Relaxed point defects in CuPt3 (Pm-3m)

Each is one defect in a periodic cell, named by the atoms that it adds and removes. Nearby atoms may have rearranged, and its site needn't be the most stable one. Unless it was free, the lattice is the bulk crystal's, which may come from another functional.

One Pt vacancy (Cu12Pt35), relaxed in r2SCAN+rVV10:
47
Lattice="3.8487 7.6975 3.8487 3.8487 3.8487 -7.6975 -7.6975 3.8487 3.8487" pbc="T T T"
Cu 3.843 3.889 -7.657
Pt 1.962 3.892 -5.774
Pt 0.016 5.775 -5.772
Pt 5.736 7.654 -5.772
Pt 1.922 1.934 -3.854
Cu 0.008 3.856 -3.851
Pt 1.961 5.776 -3.888
Cu 3.854 7.658 -3.889
Pt -1.922 5.783 -3.841
Cu 0 7.697 -3.849
Pt 5.773 9.622 -3.849
Pt 0.001 1.928 -1.899
Pt 1.924 3.849 -1.924
Pt -1.918 3.854 -1.92
Pt -3.849 5.799 -1.924
Pt 0.007 5.778 -1.913
Pt 3.848 5.77 -1.949
Pt -1.959 7.738 -1.924
Pt 1.935 7.697 -1.934
Pt -0.016 9.62 -1.926
Pt 3.848 9.627 -1.927
Pt 1.924 11.546 -1.924
Pt -1.905 1.926 0.03
Cu -3.847 3.847 -0.001
Cu -0.001 3.806 0.042
Pt -1.924 5.773 0
Pt 1.926 5.764 0.005
Cu -3.847 7.741 -0.042
Cu -0.002 7.699 0.001
Cu 3.849 7.697 0
Pt -1.944 9.62 -0.03
Pt 1.923 9.626 0.004
Cu -0.007 11.547 0.001
Pt -5.784 3.849 1.934
Pt -1.889 3.809 1.924
Pt 0.001 5.747 1.924
Pt -3.856 5.768 1.913
Pt -1.931 7.692 1.92
Pt 1.928 7.696 1.93
Pt 0 9.622 1.924
Pt -1.928 11.548 1.919
Pt -1.927 5.763 3.841
Cu 0.007 7.696 3.848
Pt -1.923 9.618 3.844
Pt -5.81 5.771 3.888
Cu -3.857 7.69 3.851
Pt -3.848 9.617 5.776
